Relaxed surfaces of Y2Si2O7 (P21/c)

Miller indices refer to the conventional cell with roughly a = 4.7 Å, b = 10.8 Å, c = 5.6 Å, beta = 96.0°. A slab's termination, or an adsorbate's site, needn't be the most stable one. Unless it was free, the lattice is the bulk crystal's, which may come from another functional.

A (010) slab (28 O, 8 Si and 8 Y atoms), relaxed in r2SCAN with the first 26 atoms held:
44
Lattice="4.7021 0 0 -0.5945 5.5636 0 0 0 35.9593" pbc="T T F"
O 2.357 5.342 11.817
O 0.404 1.397 12.032
O 0.107 4.179 13.076
O 2.654 2.56 13.29
Y 1.769 0.516 13.631
Si 3.659 3.58 14.054
O 2.804 4.814 14.71
O -0.297 2.782 15.267
O 1.304 0.75 15.824
Si 0.449 1.984 16.48
Y 2.339 5.048 16.902
O 1.453 3.004 17.243
O 4.001 1.384 17.458
O 3.704 4.166 18.502
O 1.75 0.222 18.716
Y 2.636 2.266 19.057
Si 0.151 4.765 19.48
O 1.007 3.531 20.136
O 0 0 20.693
O 3.101 2.032 21.249
Si 3.956 0.798 21.906
Y 1.472 3.297 22.328
O 2.357 5.342 22.669
O 0.404 1.397 22.884
O 0.107 4.179 23.927
O 2.654 2.56 24.142
O 4.023 3.879 7.659
O 1.558 0.532 7.905
Y 2.628 2.374 8.292
Si 0.239 4.829 8.584
O 1.303 3.759 9.29
O 4.077 5.408 9.875
O 3.167 2.012 10.367
Si 3.986 0.749 11.039
Y 1.483 3.313 11.483
Y 1.781 0.531 24.477
Si 3.689 3.531 24.92
O 2.87 4.794 25.592
O 4.375 2.627 26.084
O 1.6 0.977 26.669
Si 0.536 2.047 27.375
Y 2.331 5.156 27.667
O 1.261 3.313 28.055
O 4.32 1.098 28.301
